Relaxed structures from a DFT study of Sn substituting for Si at the (110) twin boundary in MnP-type NiSi

They can include metastable forms and reference structures, such as a clean host or a free molecule. Learned potentials proposed many of the starting structures, and made any amorphous part.

A slab (Ni72Si71Sn), relaxed in r2SCAN with the first 24 atoms held:
144
Lattice="5.5689 6.1081 0 -5.5689 6.1081 0 0 0 37.12" pbc="T T F"
Si -1.821 2.359 17.306
Si -1.821 8.467 17.306
Ni 0.339 1.717 17.931
Ni -2.386 4.613 17.909
Ni 3.183 4.613 17.909
Ni 0.339 7.825 17.931
Si 1.032 3.9 18.268
Si 1.032 10.008 18.268
Si -3.737 6.305 18.835
Si 1.832 6.305 18.835
Ni -0.304 5.476 19.248
Ni -3.089 8.527 19.225
Ni 2.48 8.527 19.225
Ni -0.304 11.584 19.248
Si -0.96 3.261 19.644
Si -0.96 9.369 19.644
Si -1.754 6.962 20.218
Si 3.815 6.962 20.218
Ni -2.452 4.786 20.535
Ni 3.117 4.786 20.535
Ni 0.395 1.574 20.56
Ni 0.395 7.682 20.56
Si -4.607 5.432 21.175
Si 0.962 5.431 21.175
Si -1.677 5.713 6.49
Si 3.892 5.713 6.49
Ni 0.268 0.664 6.888
Ni -2.465 3.626 6.942
Ni 3.103 3.626 6.942
Ni 0.268 6.772 6.888
Si 0.973 2.781 7.088
Si 0.973 8.89 7.088
Si -3.853 5.217 7.542
Si 1.715 5.217 7.542
Ni -3.096 7.354 8.02
Ni 2.473 7.354 8.02
Ni -0.346 4.447 8.071
Ni -0.346 10.555 8.071
Si -0.966 6.738 8.691
Si 4.604 6.738 8.691
Si -1.859 2.967 8.978
Si -1.858 9.075 8.977
Ni 0.362 2.299 9.463
Ni -2.451 5.242 9.476
Ni 3.118 5.242 9.475
Ni 0.362 8.407 9.463
Si 0.936 4.534 9.973
Si 0.936 10.642 9.973
Si -3.68 6.991 10.335
Si 1.889 6.991 10.335
Ni 2.451 3.128 10.917
Ni -0.331 6.239 10.872
Ni 5.238 6.239 10.872
Ni 2.451 9.236 10.918
Si -0.925 2.393 11.378
Si -0.925 8.501 11.378
Si -1.857 4.842 11.763
Si 3.713 4.842 11.763
Ni 0.349 4.102 12.25
Ni -2.437 7.093 12.315
Ni 3.132 7.093 12.316
Ni 0.349 10.211 12.25
Si -4.626 6.368 12.77
Si 0.943 6.368 12.77
Si 1.857 2.696 13.176
Si 1.857 8.804 13.176
Ni -0.328 1.973 13.664
Ni -3.115 4.957 13.698
Ni 2.454 4.957 13.697
Ni -0.328 8.081 13.664
Si -0.922 4.231 14.151
Si -0.922 10.339 14.151
Si -1.834 6.657 14.596
Si 3.734 6.657 14.596
Ni -5.215 5.936 15.037
Ni 0.354 5.936 15.037
Ni -2.43 2.81 15.075
Ni -2.43 8.918 15.074
Si 0.942 2.055 15.608
Si 0.942 8.164 15.608
Si -3.677 4.532 15.966
Si 1.892 4.532 15.965
Ni -0.318 3.791 16.38
Ni -0.319 9.899 16.379
Ni -3.121 6.759 16.513
Ni 2.448 6.759 16.513
Si -0.886 6.076 16.999
Si 4.683 6.076 17
Si 1.893 3.038 21.466
Si 1.898 9.142 21.471
Ni -0.347 3.726 21.953
Ni -0.338 9.831 21.954
Ni -3.108 6.865 22.105
Ni 2.464 6.861 22.119
Si -0.892 1.501 22.514
Si -0.893 7.603 22.507
Si -1.844 5.132 22.864
Si 3.736 5.129 22.852
Ni -2.435 2.907 23.438
Ni -5.217 5.885 23.412
Ni 0.354 5.888 23.403
Ni -2.434 9.015 23.424
Si 0.949 3.624 23.857
Si 0.959 9.736 23.862
Si -3.724 7.323 24.33
Si 1.861 7.317 24.355
Ni -0.341 1.938 24.774
Ni -3.116 5.064 24.8
Ni 2.458 5.067 24.77
Ni -0.325 8.047 24.76
Si -0.944 5.794 25.293
Si 4.644 5.808 25.329
Si -1.872 3.338 25.71
Si -1.844 9.463 25.67
Ni 0.329 4.079 26.108
Ni 0.368 10.217 26.116
Ni -2.44 7.202 26.204
Ni 3.14 7.191 26.273
Si 0.922 1.836 26.726
Si 0.918 7.963 26.727
Si 1.815 5.483 27.021
Si -3.698 5.503 27.132
Ni 2.436 3.268 27.567
Ni -0.347 6.205 27.559
Ni 5.289 6.228 27.619
Ni 2.457 9.366 27.639
Si -0.946 10.072 28.004
Si -0.931 3.999 28.051
Si -1.832 7.671 28.419
Si 3.835 7.684 28.533
Ni 3.157 5.519 28.802
Ni 0.273 8.365 28.908
Ni 0.379 2.377 28.977
Ni -2.453 5.405 29.038
Si 1.097 6.228 29.418
Si -4.578 6.28 29.637
Si 1.986 3.904 29.912
Si 1.605 9.957 29.908
Ni -0.432 10.75 30.043
Ni -0.189 4.594 30.121
Ni 2.348 7.892 30.124
Ni -3.091 7.84 30.169
Si -1.568 3.059 30.659
Sn -1.082 6.725 31.164

A slab (Ni72Si71Sn), relaxed in r2SCAN with the first 24 atoms held:
144
Lattice="5.5689 6.1081 0 -5.5689 6.1081 0 0 0 37.12" pbc="T T F"
Si -1.821 2.359 17.306
Si -1.821 8.467 17.306
Ni 0.339 1.717 17.931
Ni -2.386 4.613 17.909
Ni 3.183 4.613 17.909
Ni 0.339 7.825 17.931
Si 1.032 3.9 18.268
Si 1.032 10.008 18.268
Si -3.737 6.305 18.835
Si 1.832 6.305 18.835
Ni -0.304 5.476 19.248
Ni -3.089 8.527 19.225
Ni 2.48 8.527 19.225
Ni -0.304 11.584 19.248
Si -0.96 3.261 19.644
Si -0.96 9.369 19.644
Si -1.754 6.962 20.218
Si 3.815 6.962 20.218
Ni -2.452 4.786 20.535
Ni 3.117 4.786 20.535
Ni 0.395 1.574 20.56
Ni 0.395 7.682 20.56
Si -4.607 5.432 21.175
Si 0.962 5.431 21.175
Si -1.678 5.716 6.492
Si 3.89 5.716 6.492
Ni 0.267 0.667 6.89
Ni -2.467 3.629 6.944
Ni 3.103 3.629 6.944
Ni 0.267 6.775 6.89
Si 0.972 2.784 7.09
Si 0.972 8.893 7.09
Si -3.855 5.22 7.543
Si 1.714 5.22 7.543
Ni -3.097 7.357 8.021
Ni 2.472 7.357 8.022
Ni -0.347 4.449 8.072
Ni -0.347 10.557 8.072
Si -0.967 6.74 8.693
Si 4.602 6.74 8.693
Si -1.86 2.969 8.979
Si -1.86 9.078 8.979
Ni 0.361 2.301 9.464
Ni -2.452 5.244 9.476
Ni 3.117 5.244 9.477
Ni 0.361 8.409 9.464
Si 0.935 4.536 9.974
Si 0.935 10.644 9.974
Si -3.681 6.993 10.336
Si 1.888 6.994 10.337
Ni 2.45 3.13 10.919
Ni -0.332 6.242 10.873
Ni 5.237 6.241 10.874
Ni 2.45 9.238 10.919
Si -0.926 2.394 11.379
Si -0.926 8.503 11.379
Si -1.857 4.844 11.764
Si 3.712 4.844 11.764
Ni 0.348 4.104 12.251
Ni -2.438 7.095 12.317
Ni 3.131 7.095 12.317
Ni 0.348 10.212 12.252
Si -4.627 6.37 12.771
Si 0.942 6.37 12.771
Si 1.856 2.697 13.177
Si 1.856 8.805 13.177
Ni -0.329 1.974 13.665
Ni -3.115 4.958 13.698
Ni 2.454 4.958 13.699
Ni -0.329 8.082 13.665
Si -0.923 4.232 14.151
Si -0.923 10.34 14.152
Si -1.835 6.657 14.597
Si 3.734 6.657 14.597
Ni -5.216 5.936 15.037
Ni 0.353 5.936 15.037
Ni -2.43 2.811 15.075
Ni -2.43 8.919 15.075
Si 0.942 2.056 15.608
Si 0.942 8.164 15.608
Si -3.677 4.533 15.966
Si 1.891 4.532 15.966
Ni -0.319 3.791 16.38
Ni -0.319 9.899 16.381
Ni -3.122 6.759 16.514
Ni 2.447 6.759 16.514
Si -0.887 6.076 17
Si 4.683 6.076 17
Si 1.895 3.036 21.467
Si 1.898 9.145 21.476
Ni -0.342 3.726 21.957
Ni -0.34 9.833 21.966
Ni -3.106 6.864 22.105
Ni 2.46 6.865 22.11
Si -0.9 1.499 22.504
Si -0.892 7.61 22.509
Si -1.84 5.131 22.856
Si 3.728 5.133 22.865
Ni -2.436 2.91 23.447
Ni -5.218 5.884 23.4
Ni 0.353 5.891 23.399
Ni -2.434 9.016 23.433
Si 0.96 3.637 23.861
Si 0.951 9.748 23.886
Si -3.73 7.322 24.319
Si 1.831 7.33 24.328
Ni -0.335 1.945 24.745
Ni -3.108 5.071 24.789
Ni 2.458 5.071 24.8
Ni -0.337 8.062 24.769
Si -0.924 5.805 25.298
Si 4.652 5.796 25.317
Si -1.837 3.368 25.715
Si -1.869 9.464 25.695
Ni 0.365 4.091 26.105
Ni -2.44 7.213 26.196
Ni 3.141 7.213 26.176
Ni 0.349 10.201 26.173
Si 0.917 1.798 26.683
Si 0.93 7.944 26.753
Si -3.641 5.469 27.102
Si 1.842 5.517 27.133
Ni -0.322 6.208 27.528
Ni 2.406 3.237 27.602
Ni 5.268 6.16 27.615
Ni 2.464 9.371 27.633
Si -1.009 10.101 28.042
Si -0.839 3.98 28.056
Si 3.628 7.58 28.376
Si -1.78 7.644 28.451
Ni 0.311 2.136 28.879
Ni 0.305 8.531 28.935
Ni -2.289 5.445 29.006
Ni 3.043 5.327 29.057
Si -4.398 6.172 29.488
Si 1.562 3.711 29.842
Ni -1.559 3.153 30.036
Si 1.851 9.877 30.028
Ni 2.267 7.583 30.136
Ni -0.291 10.829 30.126
Sn 0.206 6.059 30.236
Ni -3.147 7.812 30.162
Si 4.404 6.83 30.551
Si -1.561 9.184 30.594
